Relaxed structures: amorphous SiO2/HfO2 with an oxide layer of 50% Ac and 50% Sm

Each slab has the added oxide between SiO2 below and HfO2 above. Learned potentials melted, quenched and relaxed it. DFT then relaxed only its middle, for up to 12 steps.

A slab (Ac4Hf24O108Si24Sm4), relaxed in r2SCAN:
164
Lattice="10.5 0 0 0 10.5 0 0 0 30" pbc="T T F"
O 1.267 0.123 5.404
O 0.49 7.967 5.508
O 6.557 0.323 5.598
O 2.345 2.781 5.575
O 9.202 10.196 5.644
O 3.813 0.568 5.715
O 9.549 5.747 5.896
Si 2.338 1.19 6.033
O 5.148 8.707 6.004
Si 0.176 9.542 5.976
O 1.743 5.409 6.061
O 7.135 4.186 6.222
O 4.388 4.452 6.289
Si 0.481 6.482 6.294
O 7.004 6.656 6.317
Si 5.132 10.328 6.261
Si 2.765 4.144 6.431
Si 7.849 10.387 6.529
Si 8.097 5.47 6.597
Si 6.256 7.944 6.936
Si 5.749 4.013 7.112
O 7.51 8.94 7.2
O 1.971 1.234 7.617
O 0.181 9.492 7.59
O 5.652 2.505 7.666
O 7.8 0.941 7.79
O 5.297 0.058 7.886
O 0.517 6.892 7.868
O 2.685 3.723 8.001
O 8.501 5.274 8.172
O 5.387 7.601 8.266
Si 6.307 1.23 8.438
O 5.978 4.854 8.503
Si 2.272 2.344 8.746
Si 0.326 8.301 8.658
O 1.879 8.521 9.19
Si 7.317 5.214 9.33
O 3.483 1.786 9.663
O 1.012 2.577 9.752
O 9.776 8.216 9.833
Si 5.571 7.623 9.892
O 6.528 1.217 10.04
O 6.741 6.506 10.159
O 7.853 4.197 10.454
O 4.003 7.544 10.58
Si 2.606 8.559 10.615
O 6.386 8.86 10.625
O 3.303 9.957 10.975
Si 3.394 1.054 11.106
Si 1.189 2.912 11.353
Si 10.123 8.123 11.431
O 1.828 4.39 11.535
O 5.47 4.369 11.6
O 1.259 8.44 11.606
Si 6.314 1.281 11.659
O 4.739 1.415 11.867
O 2.103 1.622 11.904
Si 6.995 4.049 11.85
Si 7.316 8.977 11.977
O 8.954 9.208 11.963
O 9.754 6.757 12.099
O 7.176 2.477 12.298
O 10.443 2.861 12.374
O 6.74 10.426 12.581
Sm 3.756 5.215 12.669
O 7.661 5.071 12.951
O 6.975 7.794 13.022
Sm 0.227 5.122 13.15
O 2.113 6.509 13.617
O 3.023 3.489 13.818
Si 6.961 6.303 13.81
O 5.425 6.008 14.173
O 4.81 1.409 14.391
Sm 0.473 1.825 14.472
Si 3.759 2.527 14.874
Hf 5.745 10.262 14.989
O 10.403 3.772 15.101
O 7.881 6.496 15.12
Si 1.732 6.951 15.142
O 0.188 6.31 15.234
O 2.458 1.714 15.537
O 1.502 8.531 15.47
O 4.617 8.842 15.54
Ac 9.48 8.461 15.786
O 7.434 9.786 15.877
O 4.382 3.479 16.034
O 7.595 3.743 16.078
O 2.717 6.226 16.2
Hf 9.074 4.933 16.287
O 10.436 0.68 16.397
Ac 5.122 6.497 16.799
O 5.449 0.572 16.851
Ac 2.899 10.119 17.043
Ac 2.088 3.93 17.199
O 9.128 6.757 17.418
Sm 6.059 2.997 17.466
O 10.037 4.054 17.793
Hf 6.878 10.108 17.92
O 8.865 9.373 18.139
Hf 10.04 0.556 18.339
O 3.917 4.958 18.348
O 6.659 5.066 18.302
O 7.828 1.353 18.378
O 3.258 1.768 18.403
O 6.416 8.223 18.496
O 1.155 9.964 18.715
O 3.735 8.549 19.116
Hf 8.947 7.534 19.245
O 1.473 4.748 19.472
O 10.348 2.033 19.571
Hf 10.183 3.998 19.749
O 5.723 0.065 19.782
O 5.715 2.751 19.826
O 8.947 5.554 19.798
O 0.176 7.86 19.937
Hf 3.991 1.585 20.157
Hf 3.326 5.202 20.194
Hf 6.974 5.178 20.221
Hf 5.527 8.296 20.306
Hf 1.942 8.734 20.267
Hf 7.327 1.55 20.399
O 5.166 6.308 20.364
O 7.467 7.206 20.677
O 8.162 3.411 20.788
O 8.223 10.392 20.832
O 3.244 3.316 20.878
O 2.684 6.964 20.9
O 2.948 10.451 20.871
O 1.468 1.654 22.475
O 6.714 1.659 22.48
O 1.46 5.158 22.479
O 6.712 5.153 22.465
O 1.461 8.648 22.48
O 6.714 8.649 22.473
O 3.992 1.652 22.674
O 9.241 1.656 22.668
O 3.986 5.153 22.667
O 9.239 5.156 22.677
O 3.989 8.651 22.668
O 9.24 8.657 22.681
Hf 2.876 3.403 22.958
Hf 8.125 3.406 22.959
Hf 2.871 6.903 22.962
Hf 8.127 6.905 22.959
Hf 2.877 10.402 22.959
Hf 8.128 10.406 22.964
Hf 5.462 5.152 24.05
Hf 0.212 1.655 24.057
Hf 5.46 1.653 24.063
Hf 0.21 5.155 24.066
Hf 0.212 8.654 24.067
Hf 5.46 8.65 24.056
O 1.505 3.406 24.43
O 6.754 3.41 24.431
O 1.504 6.905 24.44
O 6.753 6.899 24.426
O 1.505 10.405 24.43
O 6.754 10.402 24.431
O 4.314 3.404 24.484
O 9.563 3.403 24.487
O 4.313 6.903 24.483
O 9.562 6.906 24.492
O 4.314 10.401 24.487
O 9.565 10.411 24.492

A slab (Ac4Hf24O108Si24Sm4), relaxed in r2SCAN:
164
Lattice="10.5 0 0 0 10.5 0 0 0 30" pbc="T T F"
O 7.506 3.908 5.316
O 5.923 6.235 5.506
O 10.264 2.8 5.594
Si 8.931 3.667 6.103
O 4.933 3.802 6.15
Si 6.281 4.722 6.078
O 3.517 6.931 6.135
O 5.306 8.948 6.148
O 1.143 0.468 6.224
O 2.437 2.69 6.23
O 4.754 1.205 6.442
O 9.44 5.187 6.412
Si 5.055 7.336 6.372
Si 0.943 2.064 6.509
O 1.452 8.335 6.63
Si 3.985 2.627 6.779
O 1.377 5.684 6.955
Si 2.263 7.018 7.138
Si 4.836 10.209 7.107
Si 1.723 9.815 7.209
O 8.547 2.899 7.485
O 3.308 9.922 7.534
O 6.855 5.044 7.567
Si 10.419 5.594 7.634
O 5.298 7.05 7.959
O 0.447 2.175 8.079
O 3.798 2.827 8.383
O 10.167 6.987 8.41
O 5.816 10.239 8.412
Si 6.586 6.3 8.551
O 7.691 7.498 8.616
O 1.031 9.946 8.631
Si 9.658 3 8.664
O 2.628 7.058 8.719
O 10.247 4.505 8.816
Si 9.06 7.47 9.492
Si 5.506 0.511 9.814
O 5.848 2.135 9.911
Si 4.215 2.459 9.882
O 9.488 8.971 9.902
O 9.065 2.374 10.012
O 6.353 5.643 10.04
O 3.88 0.858 10.118
Si 0.528 9.437 10.052
Si 2.761 7.422 10.267
O 4.057 8.321 10.635
O 9.004 6.452 10.697
O 1.427 8.215 10.675
O 6.1 10.062 10.937
O 3.539 3.424 11.022
O 0.611 0.108 11.146
O 2.796 6.016 11.094
Si 9.238 2.365 11.642
Si 6.417 6.007 11.644
Si 5.306 8.807 11.56
O 6.318 7.603 11.71
O 0.167 3.129 11.924
Si 3.54 4.849 11.9
O 5.071 5.199 12.232
O 9.015 0.895 12.294
O 8.193 3.308 12.401
Sm 9.576 5.266 12.392
Si 10.218 10.334 12.548
O 7.411 5.619 12.825
O 9.889 8.835 12.916
Sm 1.924 2.133 13.031
O 4.852 9.312 13.008
O 2.805 4.48 13.299
O 0.802 0.375 13.638
O 4.053 1.892 13.829
O 0.692 5.863 13.86
Ac 6.536 3.566 14.222
O 3.487 7.446 14.339
Si 4.565 8.623 14.438
Si 1.698 4.832 14.579
Ac 1.119 8.435 14.6
O 1.149 3.328 14.873
Si 4.487 0.981 15.066
O 3.76 9.942 15.141
O 6.074 0.907 15.156
O 5.745 8.116 15.393
O 7.656 5.29 15.775
O 2.333 5.414 15.959
O 8.406 9.974 16.147
O 5.133 4.316 16.249
O 10.43 7.181 16.225
O 0.907 10.476 16.307
O 3.877 1.438 16.498
O 7.567 2.635 16.466
Sm 4.343 6.544 16.484
Ac 8.066 7.65 16.622
Hf 7.156 0.587 16.94
O 2.476 8.09 16.997
Hf 2.565 10.326 17.106
Ac 10.278 2.379 17.292
Hf 7.005 4.355 17.388
Sm 3.526 3.423 17.684
Hf 1.131 6.645 17.671
O 6.329 6.383 18.011
O 1.973 1.654 18.103
O 6.19 9.696 18.1
O 1.32 4.603 18.309
O 8.47 1.123 18.459
O 8.729 4.23 18.522
O 3.664 5.697 18.562
O 9.713 6.87 18.72
O 5.599 3.973 18.965
O 2.357 9.878 19.028
O 5.212 1.346 19.482
O 1.744 7.048 19.694
Hf 5.39 6.208 19.825
O 0.075 2.051 19.969
Hf 9.122 5.52 19.964
Hf 5.597 9.951 19.967
Hf 1.895 1.231 20.115
O 3.036 2.997 20.091
Hf 2.209 5 20.109
O 4.606 8.057 20.083
Hf 8.68 1.429 20.393
Hf 5.41 2.917 20.617
Hf 2.367 8.706 20.593
O 7.236 5.658 20.684
O 7.384 2.807 20.785
O 0.339 4.988 20.892
O 0.787 10.083 20.927
O 7.38 10.346 20.852
O 4.13 5.047 20.963
O 3.723 10.336 20.977
O 2.144 1.28 22.534
O 5.645 1.284 22.534
O 9.145 1.279 22.535
O 2.143 6.528 22.518
O 5.641 6.532 22.518
O 9.147 6.528 22.521
O 2.144 3.998 22.719
O 5.646 4.003 22.721
O 9.148 3.998 22.717
O 2.143 9.253 22.726
O 5.645 9.257 22.729
O 9.143 9.253 22.725
Hf 0.396 5.115 23
Hf 3.894 5.114 23
Hf 7.398 5.115 22.998
Hf 0.394 10.367 23.017
Hf 3.894 10.367 23.016
Hf 7.395 10.368 23.019
Hf 2.145 2.53 24.117
Hf 5.646 2.533 24.116
Hf 9.147 2.533 24.116
Hf 2.143 7.774 24.107
Hf 5.643 7.775 24.107
Hf 9.144 7.776 24.109
O 0.398 1.233 24.493
O 3.896 1.233 24.492
O 7.396 1.235 24.493
O 0.394 3.677 24.535
O 3.894 3.676 24.533
O 7.398 3.678 24.531
O 0.397 6.479 24.477
O 3.893 6.478 24.475
O 7.393 6.48 24.471
O 0.392 8.92 24.539
O 3.892 8.919 24.537
O 7.395 8.921 24.54

A slab (Ac4Hf24O108Si24Sm4), relaxed in r2SCAN:
164
Lattice="10.5 0 0 0 10.5 0 0 0 30" pbc="T T F"
O 0.204 5.249 5.458
O 2.096 7.242 5.591
O 9.776 2.42 5.713
O 10 7.893 5.814
O 7.37 8.236 5.796
O 7.091 1.838 5.859
O 4.869 7.239 5.927
O 8.949 10.359 5.922
Si 0.604 6.722 6.079
Si 8.625 1.405 6.345
Si 10.411 3.842 6.295
Si 3.409 7.758 6.436
Si 8.78 8.806 6.395
O 4.255 3.054 6.463
O 3.461 9.398 6.46
Si 6.324 7.329 6.649
Si 5.748 2.313 6.746
O 7.015 5.874 6.838
O 1.421 3.504 6.878
O 9.135 4.276 7.208
O 5.224 0.851 7.267
Si 2.862 2.906 7.385
Si 3.783 0.12 7.492
O 2.651 1.291 7.454
O 6.499 3.457 7.618
Si 7.624 4.631 7.662
O 0.657 6.54 7.696
O 3.221 7.095 7.914
O 8.755 1.414 7.988
O 8.639 8.682 8.043
O 6.136 8.044 8.113
Si 1.826 6.92 8.737
O 3.176 3.6 8.843
Si 7.291 8.768 9.003
O 3.758 9.966 8.953
O 7.843 4.937 9.226
O 7.026 10.352 9.25
Si 7.879 1.245 9.416
O 1.624 8.38 9.479
O 6.748 2.321 9.728
O 1.888 5.714 9.812
Si 2.557 9.633 9.983
O 1.789 0.546 10.182
Si 2.579 4.297 10.197
O 7.53 7.65 10.18
Si 7.947 6.053 10.401
O 8.762 1.182 10.822
O 1.562 3.169 10.827
O 9.36 6.02 11.094
Si 2.055 1.677 11.329
Sm 5.542 3.129 11.267
O 3.713 4.503 11.306
O 6.722 5.435 11.393
O 3.181 9.245 11.431
O 4.709 7.161 11.507
O 3.596 1.748 11.887
Si 3.474 7.889 12.282
Si 8.224 1.324 12.377
O 6.599 1.466 12.43
Si 5.856 6.405 12.386
O 0.996 1.236 12.48
O 2.133 7.067 12.643
Sm 10.186 6.624 13.005
O 8.813 2.632 13.18
O 8.596 10.437 13.178
O 6.753 7.373 13.325
O 5.115 5.527 13.543
O 4.098 8.385 13.721
Ac 4.891 0.275 13.835
Ac 2.822 4.629 13.982
Si 1.288 1.133 14.055
O 8.874 5.151 14.201
O 10.245 8.538 14.24
O 2.453 0.048 14.392
Si 8.418 3.607 14.464
Si 9.42 9.921 14.486
O 1.692 2.553 14.69
O 6.828 3.401 14.764
O 1.023 5.987 14.762
O 10.473 0.592 14.864
Hf 5.643 7.06 15.048
Sm 2.063 8.243 15.114
O 4.545 1.85 15.566
O 3.697 6.72 15.579
O 5.892 9.053 15.648
O 8.438 9.702 15.743
O 9.217 3.22 15.853
O 5.796 5.448 16.299
Hf 5.593 3.315 16.353
O 3.42 4.07 16.495
Ac 9.985 5.849 16.602
O 7.443 7.32 16.607
Si 7.249 8.984 16.585
O 1.89 9.617 16.933
Ac 2.244 1.582 16.989
O 1.792 6.972 17.343
O 6.908 2.224 17.4
Hf 3.491 5.842 17.42
Hf 8.849 2.765 17.793
O 10.322 1.318 18.003
O 8.182 4.724 18.043
O 7.136 9.59 18.036
O 0.233 4.008 18.23
Hf 6.675 5.993 18.173
O 4.865 7.134 18.292
O 10.018 7.769 18.382
O 4.169 1.006 18.535
O 5.318 4.365 18.466
Hf 1.331 8.689 18.537
Sm 6.374 0.785 19.176
O 2.757 5.183 19.326
O 1.673 0.189 19.525
O 8.358 1.718 19.572
O 7.443 7.092 19.689
O 2.677 8.105 19.826
Hf 10.118 0.84 19.932
Hf 1.031 4.254 19.965
O 2.663 2.817 20.118
Hf 4.324 4.114 20.189
Hf 9.263 7.493 20.197
Hf 4.509 7.791 20.184
Hf 3.362 0.933 20.296
O 10.161 9.34 20.534
O 0.024 5.942 20.632
O 5.095 9.662 20.612
O 5.172 2.327 20.699
O 0.21 2.542 20.734
O 5.138 5.918 20.744
O 3.963 0.715 22.343
O 9.215 0.716 22.342
O 3.963 4.215 22.344
O 9.214 4.214 22.339
O 3.964 7.714 22.341
O 9.213 7.721 22.341
O 1.242 0.719 22.536
O 6.492 0.713 22.541
O 1.242 4.218 22.538
O 6.49 4.212 22.538
O 1.241 7.72 22.533
O 6.491 7.716 22.539
Hf 0.128 2.468 22.824
Hf 5.376 2.462 22.828
Hf 0.128 5.97 22.821
Hf 5.377 5.964 22.826
Hf 0.125 9.47 22.822
Hf 5.377 9.465 22.827
Hf 2.711 0.716 23.928
Hf 7.965 0.714 23.929
Hf 2.713 4.217 23.929
Hf 7.964 4.213 23.925
Hf 2.711 7.718 23.924
Hf 7.964 7.717 23.927
O 4.008 2.465 24.301
O 9.259 2.468 24.297
O 1.567 5.97 24.348
O 4.01 5.969 24.301
O 6.819 5.964 24.35
O 9.26 5.969 24.295
O 4.002 9.465 24.295
O 9.255 9.47 24.297
O 1.566 2.469 24.353
O 6.817 2.465 24.355
O 1.561 9.469 24.352
O 6.813 9.465 24.36

A slab (Ac4Hf24O108Si24Sm4), relaxed in r2SCAN:
164
Lattice="10.5 0 0 0 10.5 0 0 0 29" pbc="T T F"
O 5.003 0.852 5.043
O 7.592 0.254 5.052
O 8.409 8.034 5.058
O 2.281 0.068 5.329
O 10.147 10.115 5.278
O 7.334 5.437 5.43
O 4.732 4.597 5.492
O 6.743 2.852 5.598
Si 8.635 9.6 5.58
Si 6.46 1.243 5.713
Si 3.574 0.929 5.841
O 3.147 2.494 5.796
O 2.041 4.934 5.766
O 9.927 5.965 5.863
Si 8.407 6.592 5.888
Si 6.264 4.363 6.048
Si 3.355 4.049 6.181
Si 0.918 10.482 6.227
Si 0.693 5.272 6.634
O 0.814 1.424 6.949
O 8.428 9.501 7.189
O 3.861 0.274 7.317
O 6.341 0.931 7.305
O 0.218 3.897 7.299
O 7.872 6.981 7.38
O 0.94 9.397 7.431
O 5.873 8.886 7.496
O 6.105 4.55 7.68
O 3.555 4.084 7.807
O 1.153 6.205 7.861
Si 7.405 8.448 7.885
Si 0.314 2.493 8.04
Si 5.293 10.36 7.958
O 9.287 2.164 8.433
Si 4.897 4.13 8.72
Si 0.551 9.567 9.005
O 1.407 2.535 9.249
O 5.306 2.684 9.319
O 9.615 10.234 9.362
Si 0.91 6.495 9.455
O 7.478 8.537 9.467
O 0.932 8.132 9.645
O 5.361 10.21 9.593
Si 9.064 1.244 9.797
O 4.663 5.217 9.881
O 1.627 10.473 9.853
O 2.293 6.055 10.153
O 7.54 1.476 10.253
O 10.175 6.059 10.375
Si 1.332 1.478 10.476
Si 6.367 9.15 10.482
Si 6.282 2.498 10.634
O 10.249 1.608 10.92
O 6.94 3.962 10.87
Si 3.487 5.284 11.001
O 5.402 8.028 11.043
Sm 3.256 8.278 11.016
O 3.133 3.807 11.477
O 2.445 1.457 11.635
O 7.194 9.812 11.678
O 5.147 2.05 11.755
Si 9.769 6.411 11.994
O 8.795 7.73 12.034
O 3.701 6.306 12.182
Si 3.626 2.466 12.259
Si 7.483 4.302 12.396
O 8.914 5.077 12.372
Si 8.243 9.112 12.756
O 0.54 6.661 12.939
O 7.58 2.801 12.986
O 3.345 8.905 12.969
O 9.406 10.185 13.011
O 6.396 5.14 13.235
Ac 1.329 10.06 13.582
O 3.551 2.514 13.838
Ac 5.313 7.275 13.872
O 7.345 8.776 14.055
O 0.864 1.815 14.164
Sm 9.141 1.801 14.27
Ac 5.773 3.372 15.039
Sm 1.41 6.399 15.146
O 1.056 8.712 15.366
O 8.119 3.237 15.635
Hf 1.978 2.41 15.716
O 1.203 4.2 15.719
O 4.657 5.636 15.681
O 8.992 0.215 15.875
O 2.571 0.176 16.01
O 5.47 0.885 15.99
O 5.68 8.003 16.231
Sm 6.958 9.779 16.193
O 3.863 2.966 16.505
O 2.903 7.704 16.461
O 10.324 6.508 16.676
Si 2.064 9.164 16.657
O 0.412 1.89 16.976
Ac 9.585 4.081 17.256
Hf 4.577 6.791 17.307
Hf 4.271 0.759 17.566
Hf 9.749 0.463 17.704
O 0.69 9.181 17.765
O 2.884 5.545 18.113
O 8.218 5.98 18.145
O 8.358 9.194 18.102
O 3.089 9.536 18.073
O 8.443 1.899 18.231
Hf 9.546 7.501 18.16
O 2.681 2.038 18.286
O 5.528 5.021 18.349
Hf 3.928 3.78 18.367
O 5.816 10.219 18.413
O 5.304 2.27 18.79
O 5.741 7.469 19.106
O 0.551 3.978 19.385
O 0.366 7.189 19.547
O 0.31 0.49 19.555
Hf 6.926 5.832 19.625
Hf 7.089 2.109 19.652
Hf 1.712 5.699 19.745
Hf 6.897 9.107 19.667
Hf 1.811 9.266 19.674
Hf 1.423 2.134 19.783
O 7.759 3.944 20.13
O 2.99 3.912 20.218
O 2.795 7.492 20.215
O 8.119 7.487 20.209
O 2.796 0.417 20.292
O 7.832 0.361 20.291
O 1.619 2.181 21.844
O 1.617 5.685 21.848
O 1.615 9.177 21.844
O 6.868 2.185 21.855
O 6.864 5.687 21.861
O 6.862 9.18 21.857
O 4.148 2.181 22.045
O 9.395 2.183 22.049
O 4.147 5.681 22.042
O 9.393 5.683 22.049
O 4.144 9.178 22.05
O 9.391 9.178 22.053
Hf 3.034 0.429 22.327
Hf 8.283 0.43 22.339
Hf 3.033 3.93 22.327
Hf 8.28 3.931 22.342
Hf 3.03 7.429 22.33
Hf 8.277 7.431 22.343
Hf 0.373 2.179 23.432
Hf 5.618 2.179 23.439
Hf 0.367 5.679 23.435
Hf 5.612 5.68 23.442
Hf 0.371 9.177 23.434
Hf 5.616 9.178 23.442
O 1.666 0.427 23.798
O 6.913 0.432 23.81
O 1.666 3.926 23.801
O 6.912 3.927 23.816
O 1.666 7.432 23.808
O 6.912 7.434 23.822
O 4.471 0.431 23.861
O 9.726 0.43 23.861
O 4.469 3.933 23.858
O 9.725 3.933 23.863
O 4.469 7.427 23.861
O 9.724 7.427 23.866

A slab (Ac4Hf24O108Si24Sm4), relaxed in r2SCAN:
164
Lattice="10.5 0 0 0 10.5 0 0 0 30" pbc="T T F"
O 1.678 7.81 5.449
O 2.26 10.498 5.681
O 1.025 2.388 5.891
O 1.518 5.007 5.947
O 9.948 6.637 5.914
O 4.038 8.484 6.101
O 7.526 5.428 6.22
Si 1.042 6.544 6.23
Si 2.509 8.99 6.207
O 3.497 2.172 6.547
Si 2.102 1.363 6.557
O 5.747 3.474 6.621
O 9.637 4.157 6.64
O 5.216 6.1 6.581
O 5.687 0.768 6.707
Si 0.705 3.779 6.666
Si 9.001 5.64 6.768
Si 6.244 4.941 7.067
Si 4.938 7.596 7.109
Si 4.978 2.168 7.161
O 6.199 8.6 7.381
O 1.365 6.654 7.829
O 2.074 9.091 7.759
Si 6.011 10.142 7.848
O 1.629 1.094 8.105
O 0.963 3.523 8.268
O 8.922 6.267 8.26
O 7.383 0.137 8.516
O 4.189 7.248 8.477
O 9.574 1.588 8.565
O 6.573 4.87 8.674
O 4.911 2.234 8.804
Si 1.471 7.997 8.755
Si 0.591 2.062 8.909
O 4.709 10.22 8.874
O 10.448 8.305 9.182
Si 8.236 1.189 9.384
Si 6.066 3.376 9.415
O 7.435 2.569 9.629
Si 9.378 7.107 9.632
Si 3.856 7.348 10.059
O 2.285 7.717 10.11
O 0.934 1.935 10.488
O 8.542 8.296 10.507
Si 4.425 10.199 10.494
O 9.715 5.938 10.651
O 8.579 0.487 10.768
O 5.473 3.778 10.826
O 4.064 5.953 10.802
O 4.553 8.58 10.881
O 2.914 0.138 10.957
O 0.424 9.895 10.996
Si 9.316 9.589 11.173
O 5.481 0.479 11.434
Si 1.385 0.648 11.396
Si 4.426 4.63 11.656
O 3.12 3.76 12.068
Sm 9.353 5.029 12.629
O 9.175 9.609 12.765
O 1.34 0.887 12.988
Si 5.729 0.901 13.046
O 5.166 5.101 13.009
O 0.639 3.776 13.137
O 6.3 2.378 13.24
O 9.5 7.016 13.335
Si 2.214 3.838 13.428
Ac 3.041 9.229 13.672
O 6.848 10.36 13.684
O 4.397 0.591 13.874
Si 8.423 10.29 14.014
O 2.692 5.289 14.129
Si 4.315 5.63 14.303
O 4.495 7.21 14.364
O 9.1 1.183 14.484
O 0.833 8.633 14.54
O 2.488 2.788 14.642
Si 9.841 7.961 14.57
Hf 0.517 1.862 14.827
O 8.482 4.495 14.774
O 8.659 9.06 15.081
Sm 6.635 3.286 15.2
O 4.83 4.728 15.545
O 9.909 7.013 15.88
O 0.252 3.482 15.963
O 3.643 9.24 16.043
O 0.982 0.677 16.317
Hf 9.466 5.146 16.429
Ac 5.747 7.73 16.451
Sm 2.468 4.221 16.629
O 6.4 1.798 16.845
Ac 1.575 8.209 16.942
O 7.705 5.915 17.099
O 0.914 5.689 17.208
Ac 4.187 0.748 17.344
O 3.708 6.536 17.311
O 2.333 2.326 18.067
O 5.922 9.71 18.325
Sm 7.753 0.708 18.368
Hf 0.724 0.958 18.378
O 9.571 2.078 18.369
O 9.737 9.901 18.536
O 9.418 4.619 18.637
O 2.299 10.01 18.604
O 5.983 7.147 18.749
O 2.571 4.697 18.934
O 5.91 4.679 18.886
Hf 0.691 5.769 19.192
Hf 4.261 5.989 19.171
Hf 7.708 5.973 19.153
O 9.677 7.104 19.183
O 1.894 7.328 19.371
O 4.387 2.173 19.791
O 7.593 2.199 20.041
Hf 9.451 3.161 20.133
O 0.833 2.031 20.207
Hf 2.619 3.092 20.159
Hf 5.952 8.707 20.178
Hf 9.361 8.805 20.239
Hf 5.936 3.314 20.328
Hf 2.611 8.943 20.331
O 4.21 7.529 20.425
O 7.65 7.521 20.482
O 7.709 9.998 20.584
O 7.809 4.63 20.739
O 0.625 4.543 20.754
O 4.201 4.578 20.817
O 0.704 9.625 20.793
O 4.305 9.988 20.754
O 2.476 3.431 22.399
O 5.979 3.431 22.4
O 9.479 3.433 22.402
O 2.478 8.681 22.388
O 5.975 8.683 22.388
O 9.479 8.686 22.386
O 2.477 0.707 22.582
O 5.978 0.708 22.586
O 9.477 0.712 22.584
O 2.478 5.955 22.593
O 5.979 5.955 22.592
O 9.478 5.958 22.582
Hf 0.727 4.84 22.883
Hf 4.228 4.841 22.884
Hf 7.729 4.84 22.884
Hf 0.727 10.093 22.87
Hf 4.226 10.091 22.868
Hf 7.728 10.094 22.869
Hf 2.478 2.173 23.978
Hf 5.978 2.173 23.98
Hf 9.478 2.174 23.982
Hf 2.478 7.429 23.975
Hf 5.979 7.43 23.974
Hf 9.479 7.428 23.969
O 0.727 8.719 24.341
O 4.226 8.72 24.342
O 7.724 8.719 24.338
O 0.728 1.024 24.401
O 4.226 1.024 24.399
O 7.727 1.024 24.402
O 0.729 3.467 24.355
O 4.226 3.466 24.353
O 7.727 3.466 24.356
O 0.723 6.279 24.404
O 4.228 6.28 24.407
O 7.731 6.28 24.404

A slab (Ac4Hf24O108Si24Sm4), relaxed in r2SCAN:
164
Lattice="10.5 0 0 0 10.5 0 0 0 30" pbc="T T F"
O 5.72 2.302 5.416
O 0.426 2.668 5.351
O 3.056 2.138 5.473
O 8.345 2.953 5.503
O 6.562 4.777 5.982
Si 6.883 3.196 6.111
Si 9.728 3.36 6.212
Si 4.426 1.811 6.264
Si 1.737 2.535 6.307
O 10.031 4.957 6.337
O 4.343 6.039 6.306
O 3.531 8.483 6.384
O 1.696 6.511 6.485
O 4.562 0.267 6.641
Si 3.181 6.99 6.886
Si 5.746 5.693 7.031
O 1.871 3.975 7.075
Si 0.891 5.282 7.177
O 1.403 1.349 7.383
O 6.633 6.939 7.519
Si 4.098 9.515 7.507
O 4.299 2.592 7.687
O 6.863 2.815 7.706
O 9.836 2.84 7.766
O 9.449 0.381 8.241
Si 0.095 1.511 8.338
O 5.412 4.876 8.392
O 5.341 8.984 8.396
Si 5.512 3.273 8.506
O 3.284 7.019 8.521
O 7.892 8.933 8.568
O 0.522 5.616 8.715
Si 6.588 8.017 8.723
O 2.936 9.624 8.659
Si 8.542 10.147 9.28
Si 2.612 8.21 9.468
O 1.021 7.959 9.642
O 0.557 1.568 9.852
O 5.797 2.995 10.079
Si 0.273 6.525 10.057
O 9.16 6.879 10.193
O 6.564 7.4 10.181
O 8.124 0.117 10.661
O 7.398 5.014 10.829
Si 7.76 6.58 10.949
O 3.328 8.19 10.909
Si 6.208 4.017 11.323
Si 0.583 1.32 11.447
O 0.813 5.9 11.4
O 4.943 4.974 11.709
O 0.505 10.221 11.738
O 1.894 1.996 12.041
O 4.448 1.773 12.123
O 9.802 2.058 12.078
Ac 6.455 0.721 12.403
O 7.644 7.175 12.447
Si 3.307 8.121 12.523
O 6.662 3.235 12.637
Si 3.19 2.151 12.989
O 3.287 6.518 13.012
Si 4.132 5.125 13.08
O 9.969 8.103 13.052
O 4.459 9.075 13.114
O 1.917 8.597 13.214
Si 0.49 9.387 13.152
O 3.194 3.826 13.392
O 9.168 4.244 13.413
Si 9.683 2.706 13.568
Si 8.46 7.867 13.691
Ac 0.632 5.635 13.803
O 8.416 1.91 14.245
O 7.895 9.303 14.169
O 3.115 1.156 14.291
O 0.547 2.788 14.419
O 5.101 5.354 14.401
O 0.137 10.302 14.392
O 5.951 0.514 14.739
Sm 7.37 4.158 14.767
O 8.625 6.698 14.791
Hf 4.219 9.857 15.063
O 4.754 7.883 15.52
Hf 7.845 0.375 15.57
Sm 1.344 1.146 15.848
Si 5.023 6.329 15.781
O 0.884 6.542 16.049
O 2.457 9.622 16.072
O 9.07 4.218 16.263
O 6.439 5.824 16.442
O 7.026 2.149 16.585
O 9.533 1.05 16.812
O 3.957 5.882 16.933
O 4.952 10.307 16.939
O 3.169 2.123 17.045
Ac 9.179 6.472 17.196
O 7.599 9.68 17.163
Sm 2.26 7.716 17.312
Hf 5.091 1.823 17.43
Hf 8.868 2.829 17.637
O 5.114 3.652 18.223
Hf 5.955 9.356 18.398
Hf 5.759 5.495 18.46
O 0.123 8.245 18.51
O 0.139 3.108 18.616
Ac 2.563 4.096 18.561
O 7.686 4.442 18.564
O 6.987 7.473 18.584
O 4.246 8.283 18.751
Sm 9.409 10.112 18.798
O 1.359 6.126 19.088
O 5.487 0.857 19.193
O 8.257 1.752 19.393
O 4.074 5.684 19.619
O 0.597 0.509 19.805
O 7.4 9.771 19.91
O 9.1 6.147 20.278
Hf 0.434 7.279 20.364
Hf 0.474 2.264 20.517
Hf 7.822 4.473 20.544
O 6.413 5.891 20.481
Hf 4.036 7.381 20.547
Hf 6.872 1.237 20.607
Hf 7.578 7.668 20.55
O 2.147 3.184 20.86
O 6.277 3.122 20.969
O 2.236 8.129 20.98
O 9.385 8.577 21.008
O 5.705 8.408 21.08
O 9.347 3.33 21.157
O 0.564 1.872 22.69
O 4.066 1.873 22.687
O 7.574 1.87 22.69
O 0.564 7.124 22.679
O 4.065 7.125 22.68
O 7.569 7.119 22.682
O 0.562 4.398 22.882
O 4.064 4.397 22.883
O 7.566 4.397 22.882
O 7.567 9.648 22.871
O 0.564 9.651 22.874
O 4.068 9.651 22.876
Hf 2.312 3.283 23.172
Hf 5.814 3.285 23.174
Hf 9.314 3.28 23.177
Hf 2.314 8.536 23.16
Hf 5.816 8.534 23.163
Hf 9.315 8.53 23.16
Hf 0.564 0.616 24.269
Hf 4.067 0.619 24.269
Hf 7.567 0.613 24.269
Hf 0.563 5.872 24.266
Hf 4.062 5.873 24.266
Hf 7.565 5.87 24.268
O 2.316 1.91 24.644
O 5.814 1.911 24.643
O 2.311 7.164 24.632
O 5.811 7.165 24.638
O 9.315 7.162 24.638
O 9.315 1.907 24.652
O 2.312 4.723 24.696
O 5.814 4.725 24.696
O 9.312 4.721 24.699
O 2.315 9.969 24.688
O 5.819 9.969 24.692
O 9.313 9.964 24.69
